Relaxed crystal structures

Ba3BiAs (P21/c), relaxed in r2SCAN+rVV10:
{"group": "P2_1/c", "cell": {"a": 9.82, "b": 9.118, "c": 9.436, "beta": 100.56}, "sites": [["Ba", "4e", 0.0471, -0.0019, 0.2195], ["Ba", "4e", 0.2622, 0.6112, 0.0801], ["Ba", "4e", 0.3715, 0.2076, 0.9773], ["Bi", "4e", 0.4066, 0.5647, 0.7623], ["As", "4e", 0.0643, 0.2153, 0.5178]]}

Mg6AsPN2 (Pmn21), relaxed in r2SCAN+rVV10:
{"group": "Pmn2_1", "cell": {"a": 8.348, "b": 5.899, "c": 5.918}, "sites": [["N", "4b", 0.2498, 0.7512, 0], ["As", "2a", 0, 0.2406, 0.0006], ["P", "2a", 0, 0.7355, 0.4979], ["Mg", "2a", 0, 0.2573, 0.5412], ["Mg", "2a", 0, 0.7552, 0.949], ["Mg", "4b", 0.2241, 0.9737, 0.2762], ["Mg", "4b", 0.2718, 0.5207, 0.7295]]}

Mg6AsP3 (Ia-3), relaxed in r2SCAN+rVV10:
{"group": "Ia-3", "cell": {"a": 12.071}, "sites": [["Mg", "48e", 0.3883, 0.1446, 0.3808], ["As", "8b", 0.25, 0.25, 0.25], ["P", "24d", 0.9765, 0, 0.25]]}

Ca2Mg4AsP3 (P-3m1), relaxed in r2SCAN+rVV10:
{"group": "P-3m1", "cell": {"a": 8.502, "c": 6.965}, "sites": [["Ca", "1a", 0, 0, 0], ["Ca", "3e", 0.5, 0, 0], ["Mg", "2d", "1/3", "2/3", 0.3614], ["Mg", "6i", 0.1645, 0.8355, 0.6336], ["As", "2d", "1/3", "2/3", 0.7502], ["P", "6i", 0.1664, 0.8336, 0.2532]]}

Mg12As3N5 (Ia-3d), relaxed in r2SCAN+rVV10:
{"group": "Ia-3d", "cell": {"a": 13.697}, "sites": [["As", "24c", 0.125, 0, 0.25], ["N", "16a", 0, 0, 0], ["N", "24d", 0.375, 0, 0.25], ["Mg", "96h", 0.9687, 0.0472, 0.1492]]}

Mg6AsPN2 (R32), relaxed in r2SCAN+rVV10:
{"group": "R32", "cell": {"a": 5.918, "c": 14.397}, "sites": [["As", "3a", 0, 0, 0], ["P", "3b", 0, 0, 0.5], ["N", "6c", 0, 0, 0.2498], ["Mg", "9d", 0.4629, 0, 0], ["Mg", "9e", 0.5456, 0, 0.5]]}

Mg3AsN (P63/mmc), relaxed in r2SCAN+rVV10:
{"group": "P6_3/mmc", "cell": {"a": 5.954, "c": 14.747}, "sites": [["As", "2b", 0, 0, 0.25], ["As", "4f", "1/3", "2/3", 0.0937], ["N", "2a", 0, 0, 0], ["N", "4f", "1/3", "2/3", 0.8456], ["Mg", "6h", 0.511, 0.022, 0.25], ["Mg", "12k", 0.8347, 0.6694, 0.0825]]}

Mg6AsPN2 (Imm2), relaxed in r2SCAN+rVV10:
{"group": "Imm2", "cell": {"a": 8.336, "b": 5.893, "c": 5.93}, "sites": [["N", "4c", 0.2498, 0, 0], ["As", "2b", 0, 0.5, 0.0012], ["P", "2a", 0, 0, 0.4964], ["Mg", "2b", 0, 0.5, 0.5469], ["Mg", "2a", 0, 0, 0.9432], ["Mg", "8e", 0.2224, 0.2468, 0.2535]]}

Mg6AsPN2 (I-42m), relaxed in r2SCAN+rVV10:
{"group": "I-42m", "cell": {"a": 5.886, "c": 8.403}, "sites": [["As", "2a", 0, 0, 0], ["P", "2b", 0, 0, 0.5], ["N", "4d", 0, 0.5, 0.25], ["Mg", "4c", 0, 0.5, 0], ["Mg", "8i", 0.2116, 0.2116, 0.2544]]}
